Relaxed structures from a DFT study of a free-standing (-201) film of 6 cation layers cut from β (C2/m) Ga2O3; indexed on a 12.2 × 3.0 × 5.8 Å cell, in-plane lattice relaxed, with areas as cut, bare

They can include metastable forms, forms that only their symmetry keeps from distorting, and reference structures, such as a clean host or a free molecule. Many lattices were held, and may come from another functional. Learned potentials proposed many of the starting structures, and made any amorphous part.

A film (12 Ga and 18 O atoms), relaxed in r2SCAN+rVV10 with the lattice free:
30
Lattice="3.0716 -0.0008 0 1.534 7.429 0 0 0 26.7" pbc="T T F"
O 3.081 6.015 7.004
Ga 1.545 5.2 7.537
O 3.081 0.955 7.679
O 1.547 3.416 7.786
Ga 1.544 0.083 8.367
Ga 3.082 2.575 8.651
O 1.548 6.292 9.246
O 1.547 1.574 9.74
O 3.085 4.015 9.991
Ga 1.55 4.901 10.493
Ga 1.549 1.49 11.573
O 3.085 2.326 12.199
O 3.085 7.192 12.25
O 1.549 4.81 12.352
Ga 1.549 6.566 13.305
Ga 3.085 3.84 13.395
O 3.086 5.596 14.348
O 1.55 3.214 14.449
O 3.086 0.65 14.501
Ga 1.551 1.488 15.127
Ga 3.087 5.509 16.207
O 1.552 6.393 16.709
O 1.553 1.405 16.96
O 3.088 4.117 17.454
Ga 3.091 0.403 18.049
Ga 1.554 2.897 18.332
O 3.089 6.992 18.914
O 3.09 2.024 19.02
Ga 3.089 5.208 19.163
O 1.553 4.393 19.696
